Relaxed surfaces of TmCo6Si4 (P-6m2)

Miller indices refer to the conventional cell with roughly a = 6.6 Å, c = 3.6 Å. A slab's termination, or an adsorbate's site, needn't be the most stable one. Unless it was free, the lattice is the bulk crystal's, which may come from another functional.

A (0001) slab (36 Co, 24 Si and 6 Tm atoms), relaxed in RPBE with the first 32 atoms held:
66
Lattice="6.6288 0 0 0 11.4822 0 0 0 24.3343" pbc="T T F"
Tm 0 0 6.428
Si 0 3.827 6.368
Tm 3.314 5.741 6.428
Si 3.314 9.568 6.368
Co 3.314 0.445 6.527
Co 2.042 2.648 6.527
Co 4.586 2.648 6.527
Co 0 6.186 6.527
Co 1.272 8.389 6.527
Co 5.357 8.389 6.527
Si 1.96 1.132 8.219
Si 4.669 1.132 8.219
Co 0 2.337 8.178
Si 3.314 3.477 8.219
Co 1.291 4.573 8.178
Co 5.338 4.573 8.178
Si 1.354 6.873 8.219
Si 5.275 6.873 8.219
Co 3.314 8.078 8.178
Si 0 9.219 8.219
Co 2.023 10.314 8.178
Co 4.605 10.314 8.178
Tm 0 0 10.014
Co 3.314 0.392 10.014
Co 1.997 2.674 10.014
Co 4.632 2.674 10.014
Si 0 3.827 10.014
Tm 3.314 5.741 10.014
Co 0 6.133 10.014
Co 1.318 8.416 10.014
Co 5.311 8.416 10.014
Si 3.314 9.568 10.014
Si 1.966 1.135 11.82
Si 4.662 1.135 11.82
Co 0 2.343 11.817
Si 3.314 3.47 11.82
Co 1.285 4.57 11.817
Co 5.343 4.57 11.817
Si 1.348 6.876 11.82
Si 5.281 6.876 11.82
Co 3.314 8.084 11.817
Si 0 9.212 11.82
Co 2.029 10.311 11.817
Co 4.6 10.311 11.817
Co 3.314 0.402 13.614
Co 2.005 2.67 13.614
Co 4.623 2.67 13.614
Si 0 3.827 13.622
Co 0 6.143 13.614
Co 1.309 8.411 13.614
Co 5.32 8.411 13.614
Si 3.314 9.569 13.622
Tm 0 0 13.678
Tm 3.314 5.741 13.678
Co 0 2.337 15.371
Co 1.29 4.572 15.371
Co 5.338 4.572 15.371
Co 3.314 8.078 15.371
Co 2.024 10.314 15.371
Co 4.605 10.314 15.371
Si 2.04 1.178 15.473
Si 4.589 1.178 15.473
Si 3.314 3.386 15.473
Si 1.275 6.919 15.473
Si 5.354 6.919 15.473
Si 0 9.127 15.473

A (0001) slab with Cl added as an adsorbate (1 Cl, 36 Co, 24 Si and 6 Tm atoms), relaxed in RPBE with the first 34 atoms held:
67
Lattice="6.6288 0 0 0 11.4822 0 0 0 24.3343" pbc="T T F"
Si 2.039 1.177 6.358
Si 4.589 1.177 6.358
Si 3.314 3.386 6.358
Si 1.275 6.919 6.358
Si 5.354 6.919 6.358
Si 0 9.127 6.358
Co 0 2.337 6.46
Co 1.291 4.573 6.46
Co 5.338 4.573 6.46
Co 3.314 8.078 6.46
Co 2.024 10.314 6.46
Co 4.605 10.314 6.46
Tm 0 0 8.159
Co 3.314 0.402 8.217
Co 2.005 2.67 8.217
Co 4.624 2.67 8.217
Si 0 3.827 8.208
Tm 3.314 5.741 8.159
Co 0 6.143 8.217
Co 1.309 8.411 8.217
Co 5.32 8.411 8.217
Si 3.314 9.568 8.208
Si 1.973 1.139 10.014
Si 4.656 1.139 10.014
Co 0 2.346 10.014
Si 3.314 3.463 10.014
Co 1.283 4.568 10.014
Co 5.346 4.568 10.014
Si 1.341 6.88 10.014
Si 5.287 6.88 10.014
Co 3.314 8.087 10.014
Si 0 9.204 10.014
Co 2.032 10.309 10.014
Co 4.597 10.309 10.014
Tm 0 0.006 11.804
Co 3.314 0.398 11.82
Co 1.997 2.673 11.827
Co 4.632 2.673 11.827
Si 0 3.822 11.837
Tm 3.314 5.733 11.799
Co 0 6.123 11.819
Co 1.322 8.42 11.812
Co 5.306 8.42 11.812
Si 3.314 9.576 11.827
Si 1.95 1.129 13.623
Si 4.679 1.129 13.623
Si 3.314 3.491 13.632
Si 1.354 6.87 13.596
Si 5.275 6.87 13.596
Co 3.314 8.071 13.637
Si 0 9.213 13.588
Co 0 2.346 13.681
Co 1.298 4.569 13.665
Co 5.331 4.569 13.664
Co 2.031 10.318 13.659
Co 4.598 10.318 13.659
Co 3.314 0.371 15.332
Co 1.987 2.679 15.338
Co 4.641 2.679 15.338
Co 0 6.212 15.308
Co 1.263 8.383 15.299
Co 5.366 8.383 15.299
Tm 3.315 5.83 15.4
Tm 0 11.391 15.385
Si 0 3.884 15.485
Si 3.314 9.514 15.47
Cl 3.314 1.902 17.022

A (0001) slab with Cl added as an adsorbate (1 Cl, 36 Co, 24 Si and 6 Tm atoms), relaxed in RPBE with the first 34 atoms held:
67
Lattice="6.6288 0 0 0 11.4822 0 0 0 24.3343" pbc="T T F"
Si 2.039 1.177 6.358
Si 4.589 1.177 6.358
Si 3.314 3.386 6.358
Si 1.275 6.919 6.358
Si 5.354 6.919 6.358
Si 0 9.127 6.358
Co 0 2.337 6.46
Co 1.291 4.573 6.46
Co 5.338 4.573 6.46
Co 3.314 8.078 6.46
Co 2.024 10.314 6.46
Co 4.605 10.314 6.46
Tm 0 0 8.159
Co 3.314 0.402 8.217
Co 2.005 2.67 8.217
Co 4.624 2.67 8.217
Si 0 3.827 8.208
Tm 3.314 5.741 8.159
Co 0 6.143 8.217
Co 1.309 8.411 8.217
Co 5.32 8.411 8.217
Si 3.314 9.568 8.208
Si 1.973 1.139 10.014
Si 4.656 1.139 10.014
Co 0 2.346 10.014
Si 3.314 3.463 10.014
Co 1.283 4.568 10.014
Co 5.346 4.568 10.014
Si 1.341 6.88 10.014
Si 5.287 6.88 10.014
Co 3.314 8.087 10.014
Si 0 9.204 10.014
Co 2.032 10.309 10.014
Co 4.597 10.309 10.014
Co 3.31 0.384 11.818
Co 1.998 2.676 11.819
Co 4.635 2.685 11.821
Si 0.002 3.83 11.833
Tm 3.319 5.75 11.811
Co 6.627 6.132 11.816
Co 1.321 8.416 11.812
Co 5.313 8.413 11.82
Si 3.316 9.564 11.833
Tm 0.001 11.473 11.802
Si 1.966 1.116 13.603
Si 4.665 1.137 13.601
Co 0.006 2.322 13.642
Si 3.331 3.499 13.62
Si 1.337 6.881 13.604
Si 5.268 6.868 13.643
Si 0.003 9.208 13.621
Co 4.614 10.319 13.649
Co 1.302 4.571 13.654
Co 5.367 4.584 13.673
Co 3.316 8.075 13.662
Co 2.019 10.29 13.671
Co 3.326 0.459 15.307
Co 2.055 2.63 15.288
Co 4.587 2.639 15.309
Co 6.625 6.118 15.342
Co 1.32 8.423 15.344
Co 5.327 8.423 15.291
Tm 6.621 0.015 15.399
Si 0.014 3.768 15.46
Tm 3.229 5.773 15.471
Si 3.341 9.607 15.468
Cl 1.326 6.886 17.123
